Relaxed structures: P-3m1 CaMg2Sb2(0001) on P3221 SiO2(01-11)

5 cells of CaMg2Sb2(0001) on 3 of SiO2(01-11), with [11-20] along [2-1-10]; the film is strained by +4.8% and +1.9% in the plane and −1.9% along its normal. The learned potential PET-MAD placed the film on the substrate, for up to three pairs of terminations. DFT then relaxed up to 6 Å on each side of the interface, with the rest of the substrate held and the rest of the film rigid, and the same atoms of each slab alone.

The interface (15 Ca, 30 Mg, 108 O, 30 Sb and 54 Si atoms), relaxed in r2SCAN+rVV10:
237
Lattice="4.874 0 0 -2.437 20.5212 0 0 0 53.76" pbc="T T F"
O 3.545 5.478 6.85
O 1.108 12.318 6.85
O -1.329 19.159 6.85
O 1.809 3.472 7.649
O -0.628 10.313 7.649
O 1.808 17.153 7.649
Si 2.731 4.816 7.964
Si 0.294 11.656 7.964
Si -2.143 18.496 7.964
O -0.113 1.616 8.114
O 2.324 8.456 8.114
O -0.113 15.297 8.114
Si 1.31 2.265 8.534
Si 3.747 9.106 8.534
Si 1.31 15.946 8.534
O 2.303 0.99 8.663
O -0.134 7.83 8.663
O 2.303 14.671 8.663
Si 3.807 0.562 8.82
O 1.646 5.864 8.753
Si 1.37 7.403 8.82
O -0.791 12.705 8.753
Si -1.067 14.243 8.82
O 1.646 19.545 8.753
O 3.58 4.306 9.322
O 1.143 11.146 9.322
O -1.294 17.987 9.322
O 1.1 2.708 10.095
O 3.537 9.549 10.095
O 1.1 16.389 10.095
O 4.152 0.84 10.765
O 1.715 7.68 10.765
O -0.722 14.52 10.765
Si 3.594 4.703 10.853
Si 1.157 11.543 10.853
Si -1.28 18.384 10.853
O -0.288 5.973 11.137
O 2.149 12.813 11.137
O -0.288 19.654 11.137
Si 0.173 2.236 11.287
Si 2.61 9.077 11.287
Si 0.173 15.917 11.287
O 2.179 5.136 11.488
O -0.258 11.977 11.488
O 2.179 18.817 11.488
O 4.017 3.386 11.716
Si 1.16 6.329 11.707
O 1.58 10.226 11.716
Si -1.277 13.17 11.707
O -0.857 17.067 11.716
Si 1.16 20.01 11.707
O 1.107 1.922 12.543
O 3.544 8.762 12.543
O 1.107 15.603 12.543
O 1.107 6.646 13.283
O -1.33 13.487 13.283
O 1.107 20.327 13.283
Si 1.132 2.183 14.138
Si 3.569 9.024 14.138
Si 1.132 15.864 14.138
O 4.112 5.115 14.287
O 1.675 11.955 14.287
O -0.762 18.796 14.287
O 2.092 3.445 14.459
O -0.345 10.285 14.459
O 2.092 17.125 14.459
Si 0.173 6.402 14.574
Si 2.61 13.243 14.574
Si 0.173 20.083 14.574
O 4.529 2.519 14.689
O 2.092 9.36 14.689
O -0.345 16.2 14.689
O 1.675 0.849 14.861
O -0.762 7.689 14.861
O 1.675 14.53 14.861
Si 3.569 3.78 15.009
Si 1.132 10.621 15.009
Si -1.305 17.461 15.009
O 1.107 6.158 15.864
O -1.33 12.998 15.864
O 1.107 19.839 15.864
O 3.544 4.042 16.605
O 1.107 10.882 16.605
O -1.33 17.723 16.605
Si 1.132 6.419 17.46
Si -1.305 13.259 17.46
Si 1.132 20.1 17.46
O 1.675 2.51 17.608
O -0.762 9.351 17.608
O 1.675 16.191 17.608
O 4.529 0.84 17.78
O 2.092 7.68 17.78
O -0.345 14.521 17.78
Si 2.61 3.797 17.895
Si 0.173 10.638 17.895
Si 2.61 17.478 17.895
O -0.345 6.755 18.01
O 2.092 13.595 18.01
O -0.345 20.436 18.01
O 1.675 5.085 18.183
O -0.762 11.925 18.183
O 1.675 18.765 18.183
Si 1.132 1.176 18.331
Si 3.569 8.016 18.331
Si 1.132 14.857 18.331
O 3.544 3.553 19.186
O 1.107 10.394 19.186
O -1.33 17.234 19.186
O 1.107 1.437 19.926
O 3.544 8.277 19.926
O 1.107 15.118 19.926
Si 3.569 3.821 20.777
Si 1.189 10.695 20.766
Si -1.323 17.551 20.764
O 1.695 20.482 20.909
O -0.36 5.101 21.038
O 1.628 6.767 20.993
O 2.171 11.961 20.997
O -0.37 18.832 21.003
O -0.661 13.653 21.078
Si 0.212 1.22 21.23
Si 2.604 8.036 21.223
O 2.093 4.163 21.337
Si 0.231 14.985 21.291
O 2.065 17.88 21.297
O -0.269 11.044 21.351
O 4.169 2.522 21.528
O 1.738 9.373 21.51
O -0.758 16.241 21.502
Si 1.097 19.149 21.585
Si 1.094 5.397 21.663
Si -1.263 12.279 21.653
O 1.277 0.973 22.44
O 3.494 7.732 22.532
O 1.116 14.927 22.662
O -1.434 12.458 23.236
O 1.015 19.444 23.151
O 0.95 5.516 23.268
Si 1.159 1.095 24.04
Si 3.502 8.014 24.122
O 4.472 1.408 24.29
Si 1.306 14.985 24.273
O -0.497 17.676 24.334
O 3.93 4.01 24.433
O -0.389 9.272 24.378
O 1.655 10.906 24.528
Si 0.04 5.304 24.588
Si 2.637 12.193 24.599
Si 0.322 19.069 24.557
O 2.052 2.294 24.709
O 2.035 8.327 24.723
O 2.405 16.05 24.747
O 1.603 13.465 24.799
O -0.89 20.231 24.81
O 4.055 6.677 24.86
Si 3.644 2.543 25.095
Si 1.018 9.543 25.153
O -0.077 15.22 25.163
Si -1.063 16.593 25.425
O 1.339 19.095 25.723
O -1.179 12.071 25.788
O 0.882 5.137 25.925
Mg -0.02 13.566 26.509
Mg -2.08 19.83 26.589
Mg 1.651 3.7 26.995
Mg 0.272 6.558 27.241
Mg 2.995 11.158 27.435
Sb 4.256 1.978 27.563
Sb 0.552 9.522 27.664
Sb -0.855 17.589 27.808
Sb 2.366 13.735 28.276
Sb 2.674 5.697 28.58
Ca 1.752 16.48 29.556
Ca 2.422 0.048 29.745
Ca 2.442 8.305 30.013
Ca 0.017 12.606 30.005
Ca 0.052 4.295 30.056
Sb 2.386 19.291 31.543
Sb 2.406 2.785 31.675
Sb 2.419 11.05 31.669
Sb -0.004 7.003 31.755
Sb -0.096 15.193 31.768
Mg -0.039 1.511 32.567
Mg 2.398 5.616 32.567
Mg -0.039 9.72 32.567
Mg 2.398 13.824 32.567
Mg -0.039 17.928 32.567
Mg 2.401 2.86 34.58
Mg -0.036 6.964 34.58
Mg 2.401 11.069 34.58
Mg -0.036 15.173 34.58
Mg 2.401 19.277 34.58
Sb -0.039 1.508 35.455
Sb 2.398 5.612 35.455
Sb -0.039 9.717 35.455
Sb 2.398 13.821 35.455
Sb -0.039 17.925 35.455
Ca 2.398 0.134 37.27
Ca -0.039 4.238 37.27
Ca 2.398 8.343 37.27
Ca -0.039 12.447 37.27
Ca 2.398 16.551 37.27
Sb 2.397 2.861 39.085
Sb -0.04 6.965 39.085
Sb 2.397 11.07 39.085
Sb -0.04 15.174 39.085
Sb 2.397 19.278 39.085
Mg -0.039 1.511 39.961
Mg 2.398 5.616 39.961
Mg -0.039 9.72 39.961
Mg 2.398 13.824 39.961
Mg -0.039 17.928 39.961
Mg 2.401 2.86 41.973
Mg -0.036 6.964 41.973
Mg 2.401 11.069 41.973
Mg -0.036 15.173 41.973
Mg 2.401 19.277 41.973
Sb -0.039 1.508 42.849
Sb 2.398 5.612 42.849
Sb -0.039 9.717 42.849
Sb 2.398 13.821 42.849
Sb -0.039 17.925 42.849
Ca 2.401 0.138 44.602
Ca -0.036 4.243 44.602
Ca 2.401 8.347 44.602
Ca -0.036 12.451 44.602
Ca 2.401 16.555 44.602
Sb 2.393 2.852 46.51
Sb -0.044 6.956 46.51
Sb 2.393 11.06 46.51
Sb -0.044 15.164 46.51
Sb 2.393 19.268 46.51
Mg -0.046 1.502 47.006
Mg 2.391 5.606 47.006
Mg -0.046 9.71 47.006
Mg 2.391 13.814 47.006
Mg -0.046 17.919 47.006

The strained slab of P-3m1 CaMg2Sb2(0001) alone (15 Ca, 30 Mg and 30 Sb atoms), relaxed in r2SCAN+rVV10:
75
Lattice="4.874 0 0 -2.437 20.5212 0 0 0 33.6" pbc="T T F"
Mg 2.358 2.859 7.07
Mg -0.08 6.963 7.07
Mg 2.356 11.067 7.069
Mg -0.083 15.172 7.069
Mg 2.358 19.277 7.07
Sb -0.078 1.511 7.553
Sb 2.358 5.617 7.554
Sb -0.079 9.719 7.551
Sb 2.357 13.823 7.554
Sb -0.077 17.925 7.553
Ca 2.362 0.108 9.46
Ca -0.074 4.214 9.46
Ca 2.365 8.318 9.461
Ca -0.073 12.422 9.46
Ca 2.364 16.526 9.461
Sb 2.362 2.846 11.217
Sb -0.074 6.951 11.217
Sb 2.363 11.056 11.218
Sb -0.074 15.16 11.218
Sb 2.363 19.263 11.217
Mg -0.072 1.497 12.092
Mg 2.365 5.601 12.092
Mg -0.072 9.705 12.092
Mg 2.365 13.809 12.092
Mg -0.072 17.914 12.092
Mg 2.368 2.846 14.104
Mg -0.069 6.95 14.104
Mg 2.368 11.054 14.104
Mg -0.069 15.158 14.104
Mg 2.368 19.262 14.104
Sb -0.072 1.494 14.98
Sb 2.365 5.598 14.98
Sb -0.072 9.702 14.98
Sb 2.365 13.806 14.98
Sb -0.072 17.911 14.98
Ca 2.366 0.12 16.795
Ca -0.071 4.224 16.795
Ca 2.365 8.328 16.795
Ca -0.071 12.432 16.795
Ca 2.365 16.537 16.795
Sb 2.365 2.847 18.61
Sb -0.072 6.951 18.61
Sb 2.365 11.055 18.61
Sb -0.072 15.159 18.61
Sb 2.365 19.264 18.61
Mg -0.072 1.497 19.486
Mg 2.365 5.601 19.486
Mg -0.072 9.705 19.486
Mg 2.365 13.809 19.486
Mg -0.072 17.914 19.486
Mg 2.368 2.846 21.498
Mg -0.069 6.95 21.498
Mg 2.368 11.054 21.498
Mg -0.069 15.158 21.498
Mg 2.368 19.262 21.498
Sb -0.072 1.494 22.373
Sb 2.365 5.598 22.373
Sb -0.072 9.702 22.373
Sb 2.365 13.806 22.373
Sb -0.072 17.911 22.373
Ca 2.368 0.124 24.127
Ca -0.069 4.228 24.127
Ca 2.368 8.332 24.127
Ca -0.069 12.437 24.127
Ca 2.368 16.541 24.127
Sb 2.361 2.837 26.035
Sb -0.077 6.941 26.035
Sb 2.361 11.046 26.035
Sb -0.076 15.15 26.035
Sb 2.361 19.254 26.035
Mg -0.079 1.487 26.531
Mg 2.358 5.591 26.531
Mg -0.079 9.696 26.531
Mg 2.358 13.8 26.531
Mg -0.079 17.904 26.531
